Relaxed structures from a DFT study of atomic H adsorbed on Si/Ti-terminated Ti5Si3(0001)

They can include metastable forms and reference structures, such as a clean host or a free molecule. Learned potentials proposed many of the starting structures, and made any amorphous part.

A slab (HSi36Ti54, net moment 1.7 μB), relaxed in rev-vdW-DF2 with the first 48 atoms held:
91
Lattice="12.894 0 0 -6.447 11.1665 0 0 0 22.5" pbc="T T F"
Si 6.447 0.807 6
Si 2.525 1.458 6
Si 10.369 1.458 6
Ti 0 1.858 6
Ti 4.838 2.793 6
Ti 8.056 2.793 6
Si 0 4.529 6
Si 3.922 5.18 6
Si 8.972 5.18 6
Ti 6.447 5.58 6
Ti -1.609 6.515 6
Ti 1.609 6.515 6
Si 6.447 8.251 6
Si -2.525 8.902 6
Si 2.525 8.902 6
Ti 0 9.303 6
Ti -4.838 10.237 6
Ti 4.838 10.237 6
Ti 4.298 0 7.276
Ti 8.596 0 7.276
Ti -2.149 3.722 7.276
Ti 2.149 3.722 7.276
Ti -4.298 7.444 7.276
Ti 4.298 7.444 7.276
Ti 1.609 0.929 8.552
Ti 11.285 0.929 8.552
Ti 6.447 1.864 8.552
Si 3.922 2.264 8.552
Si 8.972 2.264 8.552
Si 0 2.915 8.552
Ti 4.838 4.651 8.552
Ti 8.056 4.651 8.552
Ti 0 5.586 8.552
Si -2.525 5.987 8.552
Si 2.525 5.987 8.552
Si 6.447 6.637 8.552
Ti -1.609 8.373 8.552
Ti 1.609 8.373 8.552
Ti 6.447 9.308 8.552
Si -3.922 9.709 8.552
Si 3.922 9.709 8.552
Si 0 10.36 8.552
Ti 4.298 0 9.829
Ti 8.596 0 9.829
Ti -2.149 3.722 9.829
Ti 2.149 3.722 9.829
Ti -4.298 7.444 9.829
Ti 4.298 7.444 9.829
Si 6.447 0.768 11.106
Si 2.552 1.474 11.092
Si 10.341 1.474 11.092
Ti 0 1.825 11.08
Ti 4.865 2.809 11.081
Ti 8.028 2.809 11.079
Si 0 4.494 11.111
Si 3.888 5.2 11.106
Si 9.005 5.199 11.106
Ti 6.447 5.549 11.081
Ti -1.581 6.532 11.052
Ti 1.58 6.532 11.051
Si 6.447 8.22 11.092
Si -2.556 8.92 11.112
Si 2.555 8.919 11.111
Ti 0 9.269 11.052
Ti -4.867 10.254 11.079
Ti 4.866 10.254 11.08
Ti 4.28 0.008 12.54
Ti 8.614 0.005 12.541
Ti 2.145 3.702 12.541
Ti 10.75 3.704 12.541
Ti 4.314 7.458 12.541
Ti 8.58 7.456 12.54
Ti 1.616 0.932 13.473
Ti 11.278 0.933 13.472
Ti 6.447 1.866 13.471
Ti 8.055 4.65 13.471
Ti 4.839 4.65 13.471
Ti 0 5.655 13.479
Ti -1.55 8.339 13.479
Ti 1.55 8.338 13.48
Ti 6.447 9.302 13.473
Si -2.526 5.986 13.621
Si 2.527 5.985 13.618
Si 0 10.362 13.622
Si 3.955 2.283 13.688
Si 8.94 2.283 13.684
Si 0 2.89 13.676
Si 6.447 6.599 13.688
Si -3.942 9.72 13.672
Si 3.944 9.721 13.676
H 0 7.444 14.254

A slab (HSi36Ti54, net moment 2.3 μB), relaxed in rev-vdW-DF2 with the first 48 atoms held:
91
Lattice="12.894 0 0 -6.447 11.1665 0 0 0 22.5" pbc="T T F"
Si 6.447 0.807 6
Si 2.525 1.458 6
Si 10.369 1.458 6
Ti 0 1.858 6
Ti 4.838 2.793 6
Ti 8.056 2.793 6
Si 0 4.529 6
Si 3.922 5.18 6
Si 8.972 5.18 6
Ti 6.447 5.58 6
Ti -1.609 6.515 6
Ti 1.609 6.515 6
Si 6.447 8.251 6
Si -2.525 8.902 6
Si 2.525 8.902 6
Ti 0 9.303 6
Ti -4.838 10.237 6
Ti 4.838 10.237 6
Ti 4.298 0 7.276
Ti 8.596 0 7.276
Ti -2.149 3.722 7.276
Ti 2.149 3.722 7.276
Ti -4.298 7.444 7.276
Ti 4.298 7.444 7.276
Ti 1.609 0.929 8.552
Ti 11.285 0.929 8.552
Ti 6.447 1.864 8.552
Si 3.922 2.264 8.552
Si 8.972 2.264 8.552
Si 0 2.915 8.552
Ti 4.838 4.651 8.552
Ti 8.056 4.651 8.552
Ti 0 5.586 8.552
Si -2.525 5.987 8.552
Si 2.525 5.987 8.552
Si 6.447 6.637 8.552
Ti -1.609 8.373 8.552
Ti 1.609 8.373 8.552
Ti 6.447 9.308 8.552
Si -3.922 9.709 8.552
Si 3.922 9.709 8.552
Si 0 10.36 8.552
Ti 4.298 0 9.829
Ti 8.596 0 9.829
Ti -2.149 3.722 9.829
Ti 2.149 3.722 9.829
Ti -4.298 7.444 9.829
Ti 4.298 7.444 9.829
Si 6.447 0.775 11.095
Si 2.554 1.475 11.092
Si 10.339 1.475 11.092
Ti -0.001 1.824 11.081
Ti 4.865 2.809 11.082
Ti 8.027 2.809 11.081
Si 0 4.489 11.095
Si 3.894 5.197 11.095
Si 8.999 5.196 11.095
Ti 6.447 5.548 11.082
Ti -1.593 6.525 11.07
Ti 1.592 6.525 11.068
Si 6.447 8.217 11.091
Si -2.56 8.922 11.096
Si 2.559 8.922 11.095
Ti 0 9.283 11.069
Ti -4.868 10.255 11.081
Ti 4.867 10.255 11.082
H -0.001 7.445 12.331
Ti 4.294 0.005 12.54
Ti 8.6 0.002 12.54
Ti 2.15 3.715 12.54
Ti 10.745 3.718 12.54
Ti 4.304 7.448 12.54
Ti 8.589 7.445 12.54
Ti 1.627 0.939 13.472
Ti 11.267 0.939 13.472
Ti 6.448 1.849 13.469
Ti 4.825 4.658 13.469
Ti 8.069 4.658 13.469
Ti 0 5.598 13.467
Ti -1.6 8.368 13.468
Ti 1.601 8.368 13.468
Ti 6.447 9.288 13.472
Si 3.96 2.286 13.682
Si 8.936 2.285 13.677
Si 0 2.877 13.674
Si -2.498 6.003 13.667
Si 2.499 6.002 13.663
Si 6.446 6.594 13.682
Si -3.955 9.727 13.67
Si 3.955 9.728 13.674
Si 0 10.329 13.667
